Relaxed crystal structures

SrCe2Cu4Ge4 (Immm), relaxed in r2SCAN+rVV10:
{"group": "Immm", "cell": {"a": 4.334, "b": 6.731, "c": 14.242}, "sites": [["Sr", "2a", 0, 0, 0], ["Ce", "4j", 0.5, 0, 0.3653], ["Cu", "8l", 0, 0.3158, 0.3347], ["Ge", "4h", 0, 0.1802, 0.5], ["Ge", "4i", 0, 0, 0.2193]]}

Cu6InGe (Pmm2), relaxed in PBEsol:
{"group": "Pmm2", "cell": {"a": 4.212, "b": 5.385, "c": 4.557}, "sites": [["Cu", "1a", 0, 0, 0], ["Cu", "1d", 0.5, 0.5, 0.3694], ["Cu", "2g", 0, 0.2367, 0.5012], ["Cu", "2h", 0.5, 0.2358, 0.8293], ["In", "1b", 0, 0.5, 0.997], ["Ge", "1c", 0.5, 0, 0.33]]}

Ca3Cu4Ge4 (Immm), relaxed in r2SCAN+rVV10:
{"group": "Immm", "cell": {"a": 4.153, "b": 4.136, "c": 24.059}, "sites": [["Ca", "2a", 0, 0, 0], ["Ca", "4j", 0.5, 0, 0.1505], ["Cu", "4i", 0, 0, 0.2499], ["Cu", "4j", 0.5, 0, 0.4026], ["Ge", "4i", 0, 0, 0.4489], ["Ge", "4j", 0.5, 0, 0.3039]]}

Ca3Cu4Ge4 (Immm), relaxed in r2SCAN+rVV10:
{"group": "Immm", "cell": {"a": 4.236, "b": 6.704, "c": 13.787}, "sites": [["Ca", "2a", 0, 0, 0], ["Ca", "4j", 0.5, 0, 0.3719], ["Cu", "8l", 0, 0.3134, 0.3294], ["Ge", "4h", 0, 0.1857, 0.5], ["Ge", "4i", 0, 0, 0.2208]]}

Y2Cu2Ge3 (Cmcm), relaxed in r2SCAN+rVV10:
{"group": "Cmcm", "cell": {"a": 4.214, "b": 17.902, "c": 6.666}, "sites": [["Y", "4c", 0, 0.0515, 0.25], ["Y", "4c", 0, 0.8423, 0.25], ["Cu", "8f", 0, 0.3075, 0.5613], ["Ge", "4c", 0, 0.2221, 0.25], ["Ge", "8f", 0, 0.4351, 0.0617]]}

Ca2CuGe2 (C2/m), relaxed in r2SCAN+rVV10:
{"group": "C2/m", "cell": {"a": 10.503, "b": 4.339, "c": 10.472, "beta": 118.67}, "sites": [["Ca", "4i", 0.0145, 0, 0.3317], ["Ca", "4i", 0.1892, 0, 0.1079], ["Cu", "4i", 0.2728, 0, 0.6465], ["Ge", "4i", 0.3583, 0, 0.4396], ["Ge", "4i", 0.4881, 0, 0.1165]]}

La3Cu4Ge4 (Immm), relaxed in r2SCAN+rVV10:
{"group": "Immm", "cell": {"a": 4.401, "b": 6.754, "c": 14.462}, "sites": [["La", "2a", 0, 0, 0], ["La", "4j", 0.5, 0, 0.364], ["Cu", "8l", 0, 0.3183, 0.3373], ["Ge", "4h", 0, 0.1849, 0.5], ["Ge", "4i", 0, 0, 0.2159]]}

La3Cu4Ge4 (Immm), relaxed in r2SCAN+rVV10:
{"group": "Immm", "cell": {"a": 4.241, "b": 4.265, "c": 24.296}, "sites": [["La", "2a", 0, 0, 0], ["La", "4j", 0.5, 0, 0.1531], ["Cu", "4i", 0, 0, 0.2499], ["Cu", "4j", 0.5, 0, 0.4027], ["Ge", "4i", 0, 0, 0.4478], ["Ge", "4j", 0.5, 0, 0.3036]]}

Y3Cu4Ge4 (Immm), relaxed in r2SCAN+rVV10:
{"group": "Immm", "cell": {"a": 4.074, "b": 3.997, "c": 24.202}, "sites": [["Y", "2a", 0, 0, 0], ["Y", "4j", 0.5, 0, 0.1496], ["Cu", "4i", 0, 0, 0.2509], ["Cu", "4j", 0.5, 0, 0.404], ["Ge", "4i", 0, 0, 0.4489], ["Ge", "4j", 0.5, 0, 0.3074]]}

SrCe2Cu4Ge4 (Immm), relaxed in r2SCAN+rVV10:
{"group": "Immm", "cell": {"a": 4.223, "b": 4.248, "c": 24.088}, "sites": [["Sr", "2a", 0, 0, 0], ["Ce", "4j", 0.5, 0, 0.1538], ["Cu", "4i", 0, 0, 0.25], ["Cu", "4j", 0.5, 0, 0.4018], ["Ge", "4i", 0, 0, 0.4462], ["Ge", "4j", 0.5, 0, 0.3034]]}
